Relaxed structures: LiCuGa2Se4

A uniaxial stress strained LiCuGa2Se4 along [110]. Positive strain is tensile. The atoms and the rest of the lattice relaxed, so that the only stress is the imposed one.

LiCuGa2Se4 (I-4), relaxed in PBEsol (our DFT code):
{"group": "I-4", "cell": {"a": 5.658, "c": 11.034}, "sites": [["Cu", "2d", 0, 0.5, 0.75], ["Ga", "2b", 0, 0, 0.5], ["Ga", "2c", 0, 0.5, 0.25], ["Li", "2a", 0, 0, 0], ["Se", "8g", 0.2431, 0.2481, 0.6279]]}

LiCuGa2Se4 (I-4), relaxed in vdW-DF (SIESTA):
{"group": "I-4", "cell": {"a": 5.899, "c": 11.478}, "sites": [["Cu", "2d", 0, 0.5, 0.75], ["Ga", "2b", 0, 0, 0.5], ["Ga", "2c", 0, 0.5, 0.25], ["Li", "2a", 0, 0, 0], ["Se", "8g", 0.2459, 0.2464, 0.6266]]}

LiCuGa2Se4 (I-4), -0.75% uniaxial strain along [110], relaxed in r2SCAN (our DFT code):
{"group": "C2", "cell": {"a": 7.999, "b": 11.096, "c": 5.676, "beta": 134.78}, "sites": [["Cu", "2b", 0, 0.7497, 0.5], ["Ga", "2a", 0, 0.5, 0], ["Ga", "2b", 0, 0.2497, 0.5], ["Li", "2a", 0, 0.9993, 0], ["Se", "4c", 0.2444, 0.3728, 0.4879], ["Se", "4c", 0.2445, 0.6279, 0.9995]]}

LiCuGa2Se4 (I-4), -0.75% uniaxial strain along [110], relaxed in PBEsol (our DFT code):
{"group": "C2", "cell": {"a": 7.941, "b": 11.082, "c": 5.635, "beta": 134.77}, "sites": [["Cu", "2b", 0, 0.7496, 0.5], ["Ga", "2a", 0, 0.5, 0], ["Ga", "2b", 0, 0.2497, 0.5], ["Li", "2a", 0, 0.9992, 0], ["Se", "4c", 0.2438, 0.6282, 0.995], ["Se", "4c", 0.2482, 0.3725, 0.4911]]}

LiCuGa2Se4 (I-4), -0.75% uniaxial strain along [110], relaxed in vdW-DF (SIESTA):
{"group": "C2", "cell": {"a": 8.281, "b": 11.526, "c": 5.874, "beta": 134.77}, "sites": [["Cu", "2b", 0, 0.7499, 0.5], ["Ga", "2a", 0, 0.5, 0], ["Ga", "2b", 0, 0.2496, 0.5], ["Li", "2a", 0, 0.9993, 0], ["Se", "4c", 0.2464, 0.6268, 0.9992], ["Se", "4c", 0.2466, 0.3738, 0.4923]]}

LiCuGa2Se4 (I-4), +0.75% uniaxial strain along [110], relaxed in r2SCAN (our DFT code):
{"group": "C2", "cell": {"a": 8.061, "b": 10.998, "c": 5.72, "beta": 134.78}, "sites": [["Cu", "2b", 0, 0.2503, 0.5], ["Ga", "2a", 0, 0.5001, 0], ["Ga", "2b", 0, 0.7502, 0.5], ["Li", "2a", 0, 0.0007, 0], ["Se", "4c", 0.2434, 0.6273, 0.4865], ["Se", "4c", 0.2441, 0.372, 0.0002]]}

LiCuGa2Se4 (I-4), +0.75% uniaxial strain along [110], relaxed in PBEsol (our DFT code):
{"group": "C2", "cell": {"a": 8.002, "b": 10.984, "c": 5.678, "beta": 134.77}, "sites": [["Cu", "2b", 0, 0.2503, 0.5], ["Ga", "2a", 0, 0.5, 0], ["Ga", "2b", 0, 0.7503, 0.5], ["Li", "2a", 0, 0.0008, 0], ["Se", "4c", 0.2434, 0.3717, 0.9954], ["Se", "4c", 0.2473, 0.6276, 0.4897]]}

LiCuGa2Se4 (I-4), +0.75% uniaxial strain along [110], relaxed in vdW-DF (SIESTA):
{"group": "C2", "cell": {"a": 8.343, "b": 11.427, "c": 5.919, "beta": 134.76}, "sites": [["Cu", "2b", 0, 0.2501, 0.5], ["Ga", "2a", 0, 0.5, 0], ["Ga", "2b", 0, 0.7503, 0.5], ["Li", "2a", 0, 0.0008, 0], ["Se", "4c", 0.2456, 0.6263, 0.491], ["Se", "4c", 0.2462, 0.3731, 0.9999]]}

LiCuGa2Se4 (I-4), +1.5% uniaxial strain along [110], relaxed in r2SCAN (our DFT code):
{"group": "C2", "cell": {"a": 8.063, "b": 10.948, "c": 5.741, "beta": 134.56}, "sites": [["Cu", "2b", 0, 0.2505, 0.5], ["Ga", "2a", 0, 0.5001, 0], ["Ga", "2b", 0, 0.7505, 0.5], ["Li", "2a", 0, 0.0015, 0], ["Se", "4c", 0.2426, 0.627, 0.4851], ["Se", "4c", 0.2443, 0.3716, 0.0007]]}

LiCuGa2Se4 (I-4), +1.5% uniaxial strain along [110], relaxed in PBEsol (our DFT code):
{"group": "C2", "cell": {"a": 8.003, "b": 10.934, "c": 5.697, "beta": 134.54}, "sites": [["Cu", "2b", 0, 0.2506, 0.5], ["Ga", "2a", 0, 0.5001, 0], ["Ga", "2b", 0, 0.7506, 0.5], ["Li", "2a", 0, 0.0016, 0], ["Se", "4c", 0.2436, 0.3713, 0.9958], ["Se", "4c", 0.2465, 0.6273, 0.4882]]}

LiCuGa2Se4 (I-4), +1.5% uniaxial strain along [110], relaxed in vdW-DF (SIESTA):
{"group": "C2", "cell": {"a": 8.344, "b": 11.376, "c": 5.941, "beta": 134.54}, "sites": [["Cu", "2b", 0, 0.2507, 0.5], ["Ga", "2a", 0, 0.5, 0], ["Ga", "2b", 0, 0.7504, 0.5], ["Li", "2a", 0, 0.0015, 0], ["Se", "4c", 0.2451, 0.6259, 0.4898], ["Se", "4c", 0.2466, 0.3728, 0.0006]]}

LiCuGa2Se4 (I-4), +1.5% uniaxial strain along [110], other dimensions held, relaxed in r2SCAN (our DFT code):
{"group": "C2", "cell": {"a": 8.06, "b": 11.048, "c": 5.742, "beta": 134.57}, "sites": [["Cu", "2b", 0, 0.2494, 0.5], ["Ga", "2a", 0, 0.4999, 0], ["Ga", "2b", 0, 0.7495, 0.5], ["Li", "2a", 0, 0.9986, 0], ["Se", "4c", 0.2422, 0.3728, 0.4845], ["Se", "4c", 0.2432, 0.6285, 0.9992]]}

LiCuGa2Se4 (I-4), +1.5% uniaxial strain along [110], other dimensions held, relaxed in PBEsol (our DFT code):
{"group": "C2", "cell": {"a": 8.001, "b": 11.034, "c": 5.7, "beta": 134.57}, "sites": [["Cu", "2b", 0, 0.2493, 0.5], ["Ga", "2a", 0, 0.4999, 0], ["Ga", "2b", 0, 0.7495, 0.5], ["Li", "2a", 0, 0.9985, 0], ["Se", "4c", 0.2414, 0.3725, 0.4876], ["Se", "4c", 0.2474, 0.6289, 0.0041]]}

LiCuGa2Se4 (I-4), +1.5% uniaxial strain along [110], other dimensions held, relaxed in vdW-DF (SIESTA):
{"group": "C2", "cell": {"a": 8.343, "b": 11.48, "c": 5.944, "beta": 134.57}, "sites": [["Cu", "2b", 0, 0.2494, 0.5], ["Ga", "2a", 0, 0.4999, 0], ["Ga", "2b", 0, 0.7495, 0.5], ["Li", "2a", 0, 0.9987, 0], ["Se", "4c", 0.2446, 0.3739, 0.4896], ["Se", "4c", 0.2458, 0.6273, 0.9994]]}
